Relaxed structures: Pbca HfO2(010) on I41/a CaZnF4(001)

1 cell of HfO2(010) on 1 of CaZnF4(001), with [001] along [100]; the film is strained by +4.0% and +0.5% in the plane and −1.7% along its normal. The learned potential PET-MAD placed the film on the substrate, for up to three pairs of terminations. DFT then relaxed up to 6 Å on each side of the interface, with the rest of the substrate held and the rest of the film rigid, and the same atoms of each slab alone.

The interface (7 Ca, 28 F, 16 Hf, 32 O and 7 Zn atoms), relaxed in r2SCAN+rVV10:
90
Lattice="5.2394 0 0 0 5.2394 0 0 0 51.2" pbc="T T F"
F 1.107 1.304 6.581
F 4.13 3.938 6.582
Zn 5.238 0.001 7.388
Ca 2.618 2.621 7.59
F 3.884 0.942 8.431
F 1.35 4.298 8.433
F 1.386 1.712 9.341
F 3.85 3.537 9.34
Ca 2.618 0.003 10.245
Zn 5.237 2.623 10.301
F 4.291 1.244 11.252
F 0.95 3.996 11.251
F 1.665 1.271 12.017
F 3.575 3.968 12.017
Ca 0 0 13.016
Zn 2.62 2.62 13.016
F 3.968 1.665 14.014
F 1.271 3.575 14.014
F 1.271 0.955 14.748
F 3.968 4.285 14.748
Zn 2.62 0 15.746
Ca 0 2.62 15.746
F 3.575 1.348 16.744
F 1.665 3.891 16.744
F 0.955 1.348 17.478
F 4.285 3.891 17.478
Zn 0 0 18.476
Ca 2.62 2.62 18.476
F 3.891 0.955 19.475
F 1.348 4.285 19.475
F 1.327 1.664 20.174
F 3.903 3.583 20.22
Ca 2.618 0.011 21.204
Zn 0.043 2.657 21.207
F 4.269 1.326 22.177
F 0.925 4.024 22.248
F 1.703 1.383 22.813
F 3.543 3.948 22.964
Ca 5.178 0.152 23.84
Zn 2.536 2.689 24.041
F 0.668 2.223 24.921
F 1.794 4.648 24.916
O 3.373 1.737 25.514
O 4.325 4.395 25.697
Hf 2.77 0.02 26.629
Hf 4.864 2.671 26.641
O 1.107 1.308 27.479
O 1.285 3.921 27.494
O 3.837 1.3 27.982
O 3.763 3.908 28.053
Hf 2.283 2.585 28.887
Hf 0.092 5.211 28.866
O 1.83 0.638 29.813
O 0.542 3.263 29.815
O 4.454 0.636 30.588
O 3.152 3.244 30.616
Hf 4.923 2.59 31.539
Hf 2.695 5.205 31.538
O 1.258 1.319 32.419
O 1.122 3.938 32.419
O 3.741 1.302 32.896
O 3.879 3.924 32.898
Hf 0.077 0.034 33.777
Hf 2.306 2.654 33.779
O 0.536 1.988 34.708
O 1.839 4.608 34.711
O 3.157 1.986 35.504
O 4.457 4.605 35.5
Hf 2.697 0.033 36.435
Hf 4.927 2.656 36.434
O 1.121 1.301 37.316
O 1.261 3.922 37.315
O 3.879 1.321 37.793
O 3.742 3.94 37.794
Hf 2.305 2.589 38.673
Hf 0.075 5.208 38.675
O 1.85 0.63 39.604
O 0.53 3.25 39.603
O 4.45 0.668 40.409
O 3.17 3.286 40.408
Hf 4.873 2.607 41.346
Hf 2.748 5.228 41.345
O 1.214 1.279 42.13
O 1.17 3.897 42.131
O 3.713 1.347 42.793
O 3.908 3.967 42.791
Hf 0.246 0.083 43.542
Hf 2.137 2.703 43.544
O 0.835 1.66 44.584
O 1.547 4.28 44.586

The strained slab of Pbca HfO2(010) alone (16 Hf and 32 O atoms), relaxed in r2SCAN+rVV10:
48
Lattice="5.2394 0 0 0 5.2394 0 0 0 32" pbc="T T F"
O 3.415 1.686 6.551
O 4.194 4.306 6.551
Hf 2.859 0.079 7.565
Hf 4.75 2.699 7.564
O 1.083 1.349 8.332
O 1.287 3.969 8.332
O 3.829 1.279 8.984
O 3.78 3.898 8.984
Hf 2.251 2.609 9.764
Hf 0.118 5.229 9.765
O 1.825 0.663 10.704
O 0.546 3.283 10.705
O 4.464 0.623 11.507
O 3.145 3.243 11.507
Hf 4.918 2.594 12.433
Hf 2.69 5.21 12.431
O 1.254 1.323 13.313
O 1.117 3.942 13.312
O 3.736 1.306 13.79
O 3.874 3.928 13.791
Hf 0.072 0.038 14.671
Hf 2.302 2.658 14.673
O 0.532 1.992 15.601
O 1.835 4.612 15.604
O 3.153 1.99 16.397
O 4.453 4.609 16.394
Hf 2.693 0.037 17.329
Hf 4.922 2.66 17.327
O 1.117 1.306 18.209
O 1.256 3.926 18.209
O 3.874 1.325 18.687
O 3.737 3.945 18.688
Hf 2.3 2.593 19.567
Hf 0.071 5.212 19.568
O 1.845 0.634 20.497
O 0.526 3.254 20.497
O 4.446 0.672 21.302
O 3.165 3.29 21.302
Hf 4.869 2.611 22.239
Hf 2.743 5.232 22.239
O 1.21 1.283 23.024
O 1.165 3.902 23.024
O 3.709 1.351 23.687
O 3.904 3.971 23.684
Hf 0.241 0.087 24.436
Hf 2.133 2.708 24.437
O 0.83 1.664 25.478
O 1.542 4.284 25.479
